Relaxed structures from a DFT study of Sn on Si's site next to a vacancy of Si in Si (Fd-3m)

They can include metastable forms, forms that only their symmetry keeps from distorting, and reference structures, such as a clean host or a free molecule. Many lattices were held, and may come from another functional. Learned potentials proposed many of the starting structures, and made any amorphous part.

A supercell with the defect (214 Si and 1 Sn atoms), relaxed in HSE06:
215
Lattice="16.3327 0 0 0 0 16.3327 0 -16.3327 0" pbc="T T T"
Si 0.603 -4.651 0.567
Si 3.336 -1.968 0.576
Si 11.568 -15.652 0.684
Si 0.684 -15.65 0.695
Si 6.146 -15.633 0.685
Si 3.402 -12.93 0.676
Si 8.847 -12.919 0.684
Si 14.294 -12.934 0.681
Si 0.679 -10.206 0.678
Si 6.109 -10.189 0.676
Si 11.561 -10.215 0.685
Si 8.83 -7.481 0.677
Si 14.268 -7.51 0.697
Si 3.377 -7.443 0.658
Si 11.556 -4.773 0.689
Si 6.1 -4.744 0.661
Si 14.261 -2.054 0.719
Si 8.845 -2.04 0.679
Si 1.999 -6.032 1.949
Si 4.763 -14.289 2.04
Si 10.206 -14.287 2.043
Si 15.65 -14.287 2.046
Si 2.04 -11.567 2.038
Si 7.474 -11.556 2.036
Si 12.928 -11.573 2.042
Si 15.648 -8.851 2.045
Si 4.742 -8.817 2.024
Si 10.195 -8.847 2.039
Si 7.464 -6.113 2.029
Si 4.692 -3.372 1.958
Si 10.201 -3.402 2.045
Si 2.041 -0.671 2.042
Si 7.487 -0.677 2.04
Si 12.917 -6.134 2.051
Si 15.615 -3.418 2.061
Si 12.909 -0.676 2.061
Si 8.849 -15.651 3.407
Si 14.293 -15.655 3.405
Si 3.402 -15.647 3.406
Si 0.683 -12.929 3.405
Si 6.12 -12.921 3.4
Si 11.572 -12.934 3.409
Si 3.396 -10.192 3.39
Si 8.839 -10.207 3.403
Si 14.29 -10.214 3.408
Si 6.112 -7.476 3.393
Si 11.554 -7.492 3.409
Si 0.672 -7.441 3.358
Si 8.83 -4.761 3.398
Si 14.268 -4.78 3.426
Si 3.377 -4.741 3.359
Si 0.672 -2.046 3.39
Si 6.086 -2.036 3.361
Si 11.558 -2.045 3.415
Si 2.032 -8.822 4.738
Si 4.742 -6.107 4.733
Si 7.46 -3.394 4.741
Si 2.04 -14.29 4.767
Si 7.483 -14.285 4.76
Si 12.935 -14.295 4.772
Si 4.757 -11.556 4.755
Si 10.206 -11.569 4.763
Si 15.652 -11.575 4.771
Si 12.926 -8.85 4.767
Si 7.477 -8.84 4.756
Si 10.195 -6.122 4.764
Si 15.648 -6.128 4.768
Si 2.034 -3.399 4.754
Si 12.919 -3.403 4.778
Si 4.759 -0.678 4.758
Si 10.208 -0.677 4.773
Si 15.654 -0.685 4.763
Si 0.681 -15.657 6.126
Si 11.58 -15.659 6.137
Si 6.125 -15.65 6.121
Si 3.404 -12.923 6.12
Si 8.847 -12.93 6.125
Si 14.298 -12.94 6.138
Si 0.682 -10.203 6.119
Si 6.121 -10.202 6.119
Si 11.567 -10.213 6.129
Si 3.396 -7.472 6.108
Si 8.839 -7.487 6.124
Si 14.29 -7.492 6.131
Si 0.679 -4.762 6.122
Si 6.109 -4.759 6.106
Si 11.561 -4.769 6.131
Si 3.397 -2.041 6.12
Si 8.843 -2.044 6.118
Si 14.294 -2.044 6.13
Si 4.764 -14.283 7.48
Si 10.215 -14.291 7.485
Si 15.659 -14.305 7.503
Si 2.042 -11.575 7.492
Si 7.484 -11.564 7.48
Si 12.933 -11.575 7.492
Si 15.651 -8.855 7.491
Si 4.756 -8.838 7.472
Si 10.206 -8.846 7.485
Si 2.04 -6.121 7.483
Si 7.474 -6.119 7.473
Si 12.928 -6.126 7.49
Si 4.762 -3.399 7.479
Si 10.214 -3.401 7.493
Si 15.657 -3.404 7.491
Si 2.043 -0.682 7.488
Si 7.496 -0.674 7.48
Si 12.946 -0.686 7.504
Si 8.861 -15.654 8.848
Si 3.408 -15.648 8.841
Si 6.128 -12.927 8.843
Si 3.403 -10.203 8.839
Si 8.847 -10.209 8.846
Si 0.682 -7.489 8.844
Si 6.12 -7.483 8.838
Si 3.402 -4.759 8.847
Si 8.846 -4.768 8.836
Si 6.137 -2.041 8.834
Si 14.313 -15.672 8.878
Si 0.692 -12.957 8.874
Si 11.578 -12.938 8.855
Si 14.298 -10.221 8.857
Si 11.572 -7.492 8.85
Si 14.294 -4.765 8.851
Si 0.689 -2.047 8.855
Si 11.595 -2.05 8.87
Si 7.499 -14.285 10.201
Si 12.944 -14.301 10.218
Si 4.764 -11.563 10.2
Si 10.215 -11.569 10.207
Si 15.659 -11.586 10.221
Si 12.934 -8.855 10.211
Si 2.04 -8.85 10.206
Si 7.483 -8.843 10.202
Si 4.763 -6.123 10.206
Si 10.206 -6.126 10.203
Si 15.65 -6.13 10.203
Si 2.05 -3.398 10.219
Si 7.498 -3.399 10.196
Si 12.97 -3.408 10.249
Si 4.787 -0.663 10.185
Si 10.225 -0.684 10.214
Si 2.053 -14.337 10.254
Si 15.68 -0.705 10.25
Si 6.146 -4.768 11.55
Si 3.44 -2.027 11.549
Si 11.593 -15.666 11.582
Si 6.138 -15.643 11.56
Si 14.313 -12.961 11.588
Si 3.408 -12.925 11.565
Si 8.861 -12.932 11.57
Si 0.681 -10.21 11.573
Si 6.125 -10.205 11.566
Si 11.58 -10.22 11.575
Si 3.402 -7.489 11.564
Si 8.848 -7.49 11.568
Si 14.292 -7.489 11.571
Si 0.683 -4.778 11.567
Si 11.568 -4.768 11.568
Si 8.854 -2.041 11.566
Si 0.722 -15.744 11.661
Si 14.365 -2.073 11.652
Si 4.787 -14.268 12.913
Si 10.225 -14.297 12.933
Si 2.043 -11.572 12.931
Si 7.496 -11.563 12.923
Si 12.945 -11.587 12.935
Si 10.208 -8.856 12.926
Si 4.759 -8.841 12.928
Si 15.653 -8.847 12.934
Si 2.04 -6.126 12.921
Si 7.487 -6.124 12.927
Si 12.909 -6.145 12.925
Si 4.794 -3.389 12.891
Si 10.209 -3.404 12.93
Si 7.498 -0.672 12.921
Si 15.68 -14.333 12.954
Si 15.721 -3.48 13.031
Si 2.121 -0.79 13.041
Si 12.957 -0.702 12.951
Si 3.336 -4.66 14.217
Si 14.365 -15.735 14.321
Si 3.441 -15.632 14.277
Si 8.854 -15.65 14.29
Si 11.595 -12.953 14.299
Si 0.689 -12.938 14.296
Si 6.137 -12.917 14.29
Si 3.397 -10.203 14.29
Si 8.843 -10.202 14.293
Si 14.294 -10.213 14.294
Si 0.671 -7.474 14.295
Si 11.558 -7.499 14.294
Si 6.086 -7.445 14.285
Si 8.845 -4.762 14.29
Si 14.261 -4.803 14.303
Si 6.134 -2.028 14.279
Si 11.569 -2.049 14.298
Sn 1.354 -2.718 14.967
Si 2.05 -14.302 15.648
Si 7.499 -14.279 15.648
Si 4.762 -11.563 15.648
Si 2.033 -8.838 15.648
Si 7.461 -8.825 15.644
Si 4.691 -6.042 15.622
Si 7.483 -3.394 15.644
Si 4.795 -0.641 15.639
Si 12.97 -14.332 15.657
Si 10.214 -11.577 15.65
Si 15.657 -11.574 15.653
Si 12.919 -8.861 15.652
Si 10.201 -6.128 15.651
Si 15.614 -6.145 15.667
Si 12.92 -3.415 15.664
Si 15.721 -0.782 15.729
Si 10.209 -0.68 15.654
